Relaxed point defects in Zn3Pt5 (Cmmm)

Each is one defect in a periodic cell, named by the atoms that it adds and removes. Nearby atoms may have rearranged, and its site needn't be the most stable one. Unless it was free, the lattice is the bulk crystal's, which may come from another functional.

One Pt vacancy (Pt39Zn24), relaxed in r2SCAN:
63
Lattice="7.3806 0 7.9254 -7.3806 -7.9391 0 -14.7613 -15.8782 -15.8509" pbc="T T T"
Pt -16.78 -19.862 -13.87
Pt -13.061 -15.878 -13.888
Pt -16.605 -17.862 -11.879
Zn -14.761 -15.878 -11.888
Zn -11.071 -11.909 -11.888
Zn -14.764 -21.692 -9.9
Zn -14.759 -18.003 -9.9
Zn -11.071 -17.728 -9.913
Pt -13.077 -15.878 -9.908
Zn -11.071 -14.028 -9.913
Pt -9.399 -11.895 -9.906
Pt -12.911 -17.867 -7.925
Pt -9.231 -17.867 -7.925
Pt -11.071 -15.878 -7.925
Pt -12.911 -13.89 -7.925
Pt -9.231 -13.89 -7.925
Pt -7.381 -11.909 -7.925
Zn -7.383 -13.753 -5.951
Zn -7.378 -10.064 -5.951
Pt -12.743 -19.862 -5.945
Zn -11.071 -17.728 -5.938
Pt -9.065 -15.878 -5.942
Zn -11.071 -14.028 -5.938
Pt -9.399 -11.895 -5.945
Pt -5.697 -7.939 -5.942
Pt -9.224 -13.894 -3.953
Pt -5.537 -13.894 -3.972
Pt -7.381 -11.909 -3.963
Pt -9.224 -9.923 -3.972
Pt -5.537 -9.923 -3.953
Zn -7.381 -7.939 -3.963
Zn -3.69 -3.97 -3.963
Pt -3.69 -7.939 -3.939
Pt -9.081 -15.878 -1.963
Zn -7.378 -13.753 -1.975
Pt -5.362 -11.895 -1.98
Zn -7.383 -10.064 -1.975
Pt -5.68 -7.939 -1.963
Pt -2.018 -3.984 -1.98
Zn -3.69 -9.722 -1.919
Zn -3.69 -6.156 -1.919
Zn -3.69 -11.889 0
Pt -5.487 -9.886 0
Pt -1.894 -9.886 0
Zn -7.367 -7.939 0
Zn -0.013 -7.939 0
Pt -5.487 -5.992 0
Pt -1.894 -5.992 0
Zn -3.69 -3.989 0
Pt 0 -3.97 0
Zn -3.69 -9.722 1.919
Zn -3.69 -6.156 1.919
Pt -5.362 -11.895 1.98
Pt -1.7 -7.939 1.963
Zn 0.003 -5.814 1.975
Zn -0.003 -2.125 1.975
Pt -3.69 -7.939 3.939
Pt -1.844 -5.955 3.953
Pt 1.844 -5.955 3.972
Pt 0 -3.97 3.963
Pt 1.844 -1.984 3.953
Pt -1.684 -7.939 5.942
Pt 2.018 -3.984 5.945
